Relaxed structures from a DFT study of CH3N(CH2)NH2 adsorbed on Ni(111)

They can include metastable forms and reference structures, such as a clean host or a free molecule. Learned potentials proposed many of the starting structures, and made any amorphous part.

A slab (C2H7N2Ni64, net moment 39.1 μB), relaxed in rev-vdW-DF2 with the first 32 atoms held:
75
Lattice="9.8909 0 0 -4.9455 8.5658 0 0 0 22.5" pbc="T T F"
Ni 0 0 6
Ni 2.473 0 6
Ni 4.946 0 6
Ni 7.418 0 6
Ni -1.236 2.141 6
Ni 1.236 2.141 6
Ni 3.709 2.141 6
Ni 6.182 2.141 6
Ni -2.473 4.283 6
Ni 0 4.283 6
Ni 2.473 4.283 6
Ni 4.946 4.283 6
Ni -3.709 6.424 6
Ni -1.236 6.424 6
Ni 1.236 6.424 6
Ni 3.709 6.424 6
Ni 0 1.428 8.019
Ni 2.473 1.428 8.019
Ni 4.946 1.428 8.019
Ni 7.418 1.428 8.019
Ni -1.236 3.569 8.019
Ni 1.236 3.569 8.019
Ni 3.709 3.569 8.019
Ni 6.182 3.569 8.019
Ni -2.473 5.71 8.019
Ni 0 5.71 8.019
Ni 2.473 5.71 8.019
Ni 4.946 5.71 8.019
Ni -3.709 7.852 8.019
Ni -1.236 7.852 8.019
Ni 1.236 7.852 8.019
Ni 3.709 7.852 8.019
Ni 1.245 0.703 10.03
Ni 3.717 0.709 10.025
Ni 6.172 0.702 10.045
Ni 8.652 0.705 10.026
Ni 0.002 2.846 10.012
Ni 7.423 2.849 10.027
Ni 2.472 2.852 10.023
Ni 4.951 2.853 10.026
Ni -1.232 5.011 10.043
Ni 1.239 5.006 10.039
Ni 3.713 4.996 10.028
Ni 6.188 4.995 10.028
Ni 4.95 7.136 10.027
Ni -2.452 7.128 10.053
Ni 0.006 7.139 10.062
Ni 2.46 7.126 10.056
Ni 2.457 0.025 12.017
Ni 7.431 0.011 12.015
Ni 1.232 2.139 12.025
Ni 8.656 2.131 12.03
Ni 3.708 2.17 12.012
Ni 6.191 2.151 12.024
Ni -0.002 4.226 11.976
Ni 2.491 4.264 12.014
Ni 4.954 4.284 12.032
Ni 7.413 4.268 12.023
Ni 3.735 6.421 12.028
Ni 6.17 6.419 12.022
Ni -4.944 8.563 12.03
Ni 4.918 0.055 12.112
Ni -1.245 6.391 12.125
Ni 1.281 6.406 12.124
C -0.658 8.22 13.911
N 0.706 6.29 14.046
N -0.681 6.746 14.032
H 3.295 0.022 14.222
H 0.711 5.294 14.307
H 5.046 0.097 14.591
H 1.243 6.828 14.749
H -1.433 5.126 15.149
H -2.478 6.566 15.081
C -1.44 6.225 15.183
H -1.009 6.593 16.132

A slab (C2H7N2Ni64, net moment 39.2 μB), relaxed in rev-vdW-DF2 with the first 32 atoms held:
75
Lattice="9.8909 0 0 -4.9455 8.5658 0 0 0 22.5" pbc="T T F"
Ni 0 0 6
Ni 2.473 0 6
Ni 4.946 0 6
Ni 7.418 0 6
Ni -1.236 2.141 6
Ni 1.236 2.141 6
Ni 3.709 2.141 6
Ni 6.182 2.141 6
Ni -2.473 4.283 6
Ni 0 4.283 6
Ni 2.473 4.283 6
Ni 4.946 4.283 6
Ni -3.709 6.424 6
Ni -1.236 6.424 6
Ni 1.236 6.424 6
Ni 3.709 6.424 6
Ni 0 1.428 8.019
Ni 2.473 1.428 8.019
Ni 4.946 1.428 8.019
Ni 7.418 1.428 8.019
Ni -1.236 3.569 8.019
Ni 1.236 3.569 8.019
Ni 3.709 3.569 8.019
Ni 6.182 3.569 8.019
Ni -2.473 5.71 8.019
Ni 0 5.71 8.019
Ni 2.473 5.71 8.019
Ni 4.946 5.71 8.019
Ni -3.709 7.852 8.019
Ni -1.236 7.852 8.019
Ni 1.236 7.852 8.019
Ni 3.709 7.852 8.019
Ni 1.241 0.702 10.016
Ni 3.716 0.708 10.031
Ni 6.19 0.713 10.032
Ni 0.001 2.854 10.049
Ni 2.481 2.856 10.015
Ni 4.953 2.854 10.021
Ni 7.433 2.853 10.045
Ni 3.713 4.999 10.017
Ni 6.197 4.989 10.031
Ni -2.466 7.126 10.027
Ni 0.004 7.128 10.03
Ni 2.478 7.136 10.025
Ni 4.949 7.134 10.026
Ni 8.662 0.732 10.063
Ni -1.234 4.976 10.071
Ni 1.224 4.985 10.051
Ni 1.294 2.099 11.976
Ni 3.717 2.131 12.025
Ni 6.159 2.12 12.009
Ni 2.504 4.277 12.011
Ni 4.927 4.291 12.008
Ni -3.709 6.424 12.022
Ni -1.236 6.435 12.02
Ni 1.252 6.435 12.026
Ni 3.713 6.424 12.028
Ni -4.927 8.547 12.026
Ni 2.475 8.546 12.026
Ni -2.46 8.551 12.031
Ni 0.004 8.556 12.034
Ni -1.215 2.112 12.134
Ni 0.046 4.299 12.121
Ni 7.36 4.272 12.119
C 7.419 3.585 13.937
N -1.223 2.798 14.042
N -0.119 3.754 14.044
H 6.592 2.931 14.258
H 0.742 3.249 14.296
H -2.442 4.466 14.612
H -0.299 4.492 14.748
H 7.905 1.17 15.105
H -0.212 1.322 15.155
C 8.734 1.883 15.196
H -1.24 2.446 16.144

A slab (C2H7N2Ni64, net moment 39 μB), relaxed in rev-vdW-DF2 with the first 32 atoms held:
75
Lattice="9.8909 0 0 -4.9455 8.5658 0 0 0 22.5" pbc="T T F"
Ni 0 0 6
Ni 2.473 0 6
Ni 4.946 0 6
Ni 7.418 0 6
Ni -1.236 2.141 6
Ni 1.236 2.141 6
Ni 3.709 2.141 6
Ni 6.182 2.141 6
Ni -2.473 4.283 6
Ni 0 4.283 6
Ni 2.473 4.283 6
Ni 4.946 4.283 6
Ni -3.709 6.424 6
Ni -1.236 6.424 6
Ni 1.236 6.424 6
Ni 3.709 6.424 6
Ni 0 1.428 8.019
Ni 2.473 1.428 8.019
Ni 4.946 1.428 8.019
Ni 7.418 1.428 8.019
Ni -1.236 3.569 8.019
Ni 1.236 3.569 8.019
Ni 3.709 3.569 8.019
Ni 6.182 3.569 8.019
Ni -2.473 5.71 8.019
Ni 0 5.71 8.019
Ni 2.473 5.71 8.019
Ni 4.946 5.71 8.019
Ni -3.709 7.852 8.019
Ni -1.236 7.852 8.019
Ni 1.236 7.852 8.019
Ni 3.709 7.852 8.019
Ni 1.239 0.71 10.021
Ni 3.715 0.713 10.03
Ni 6.191 0.71 10.019
Ni 2.476 2.856 10.024
Ni 4.952 2.858 10.02
Ni -1.233 4.99 10.037
Ni 3.716 4.994 10.029
Ni 6.203 4.983 10.05
Ni -2.471 7.136 10.022
Ni 0.009 7.134 10.024
Ni 2.481 7.131 10.022
Ni 4.949 7.132 10.024
Ni 8.661 0.73 10.055
Ni -0.004 2.852 10.052
Ni 7.435 2.854 10.051
Ni 1.227 4.983 10.051
Ni 2.481 0.002 12.026
Ni 4.953 0.002 12.026
Ni 1.274 2.129 11.999
Ni 3.716 2.143 12.03
Ni 6.152 2.13 11.988
Ni 2.486 4.28 12.027
Ni 4.958 4.28 12.027
Ni -3.704 6.427 12.023
Ni 1.253 6.435 12.025
Ni 3.718 6.417 12.029
Ni -1.23 6.471 12.003
Ni -4.929 8.544 12.018
Ni 2.472 8.543 12.011
Ni -2.438 4.297 12.115
Ni 0.004 4.31 12.089
Ni 8.659 2.089 12.16
C -1.286 3.925 13.757
H -0.276 4.341 14.017
N -1.307 2.491 14.098
H 6.588 2.587 14.242
H -2.011 4.492 14.373
H 0.759 2.336 14.485
H 7.232 1.145 14.684
N 7.354 2.162 14.797
C -0.19 2.05 14.963
H -0.224 0.957 15.053
H -0.292 2.521 15.954

A slab (C2H7N2Ni64, net moment 39 μB), relaxed in rev-vdW-DF2 with the first 32 atoms held:
75
Lattice="9.8909 0 0 -4.9455 8.5658 0 0 0 22.5" pbc="T T F"
Ni 0 0 6
Ni 2.473 0 6
Ni 4.946 0 6
Ni 7.418 0 6
Ni -1.236 2.141 6
Ni 1.236 2.141 6
Ni 3.709 2.141 6
Ni 6.182 2.141 6
Ni -2.473 4.283 6
Ni 0 4.283 6
Ni 2.473 4.283 6
Ni 4.946 4.283 6
Ni -3.709 6.424 6
Ni -1.236 6.424 6
Ni 1.236 6.424 6
Ni 3.709 6.424 6
Ni 0 1.428 8.019
Ni 2.473 1.428 8.019
Ni 4.946 1.428 8.019
Ni 7.418 1.428 8.019
Ni -1.236 3.569 8.019
Ni 1.236 3.569 8.019
Ni 3.709 3.569 8.019
Ni 6.182 3.569 8.019
Ni -2.473 5.71 8.019
Ni 0 5.71 8.019
Ni 2.473 5.71 8.019
Ni 4.946 5.71 8.019
Ni -3.709 7.852 8.019
Ni -1.236 7.852 8.019
Ni 1.236 7.852 8.019
Ni 3.709 7.852 8.019
Ni 1.244 0.715 10.021
Ni 3.712 0.727 10.046
Ni 6.184 0.71 10.024
Ni 8.66 0.712 10.029
Ni 4.935 2.843 10.042
Ni 0.009 2.854 10.02
Ni 7.419 2.856 10.027
Ni -1.23 4.997 10.026
Ni 3.699 4.986 10.046
Ni 6.182 4.993 10.024
Ni -2.467 7.14 10.031
Ni 0.002 7.136 10.027
Ni 2.475 7.135 10.024
Ni 4.953 7.133 10.024
Ni 2.493 2.86 10.082
Ni 1.254 4.986 10.053
Ni 1.209 2.123 11.999
Ni 6.199 2.135 12.01
Ni 8.649 2.138 12.022
Ni -2.47 4.284 12.028
Ni -0.02 4.284 12.012
Ni 4.967 4.285 11.992
Ni -3.706 6.423 12.032
Ni -1.237 6.422 12.031
Ni 1.23 6.441 12.018
Ni 3.719 6.444 12.006
Ni -2.472 8.559 12.019
Ni 0.006 8.556 12.021
Ni 2.477 8.564 12.028
Ni 4.945 8.558 12.024
Ni 3.738 2.108 12.211
Ni 2.456 4.304 12.169
H 1.056 2.122 14.058
C 3.879 2.268 14.206
N 2.64 4.291 14.199
H 4.845 2.772 14.371
H 3.479 4.858 14.39
H 3.912 1.262 14.644
H 1.852 4.763 14.661
N 2.834 3.012 14.842
C 1.575 2.338 15.036
H 1.758 1.382 15.539
H 0.9 2.956 15.646

A slab (C2H7N2Ni64, net moment 39 μB), relaxed in rev-vdW-DF2 with the first 32 atoms held:
75
Lattice="9.8909 0 0 -4.9455 8.5658 0 0 0 22.5" pbc="T T F"
Ni 0 0 6
Ni 2.473 0 6
Ni 4.946 0 6
Ni 7.418 0 6
Ni -1.236 2.141 6
Ni 1.236 2.141 6
Ni 3.709 2.141 6
Ni 6.182 2.141 6
Ni -2.473 4.283 6
Ni 0 4.283 6
Ni 2.473 4.283 6
Ni 4.946 4.283 6
Ni -3.709 6.424 6
Ni -1.236 6.424 6
Ni 1.236 6.424 6
Ni 3.709 6.424 6
Ni 0 1.428 8.019
Ni 2.473 1.428 8.019
Ni 4.946 1.428 8.019
Ni 7.418 1.428 8.019
Ni -1.236 3.569 8.019
Ni 1.236 3.569 8.019
Ni 3.709 3.569 8.019
Ni 6.182 3.569 8.019
Ni -2.473 5.71 8.019
Ni 0 5.71 8.019
Ni 2.473 5.71 8.019
Ni 4.946 5.71 8.019
Ni -3.709 7.852 8.019
Ni -1.236 7.852 8.019
Ni 1.236 7.852 8.019
Ni 3.709 7.852 8.019
Ni 3.699 0.703 10.046
Ni 6.183 0.71 10.024
Ni 8.661 0.714 10.026
Ni 4.953 2.85 10.024
Ni 0.002 2.853 10.027
Ni 2.475 2.852 10.024
Ni 7.425 2.857 10.031
Ni -1.233 5.01 10.046
Ni 1.239 4.993 10.024
Ni 3.715 4.995 10.029
Ni 6.19 4.998 10.021
Ni -0.01 7.126 10.041
Ni 2.475 7.139 10.027
Ni 4.955 7.137 10.02
Ni 1.255 0.703 10.053
Ni -2.452 7.143 10.082
Ni 4.968 0.003 11.992
Ni 7.422 0.002 12.027
Ni 9.871 0.001 12.013
Ni 6.186 2.141 12.032
Ni 8.655 2.139 12.031
Ni 1.231 2.158 12.018
Ni 3.719 2.161 12.007
Ni 0.007 4.272 12.021
Ni 2.478 4.281 12.028
Ni 4.946 4.275 12.024
Ni 7.42 4.277 12.019
Ni 1.256 6.418 12.009
Ni 3.705 6.421 12.022
Ni 6.156 6.406 12
Ni 2.456 0.02 12.169
Ni -1.204 6.392 12.209
H 6.025 6.383 14.062
N 2.633 0.006 14.2
C -1.042 6.567 14.201
H 3.461 0.588 14.396
H -0.085 7.09 14.359
H -0.988 5.564 14.644
H 1.835 0.462 14.66
N -2.096 7.294 14.841
C -3.345 6.601 15.038
H -3.144 5.644 15.534
H -4.025 7.205 15.657
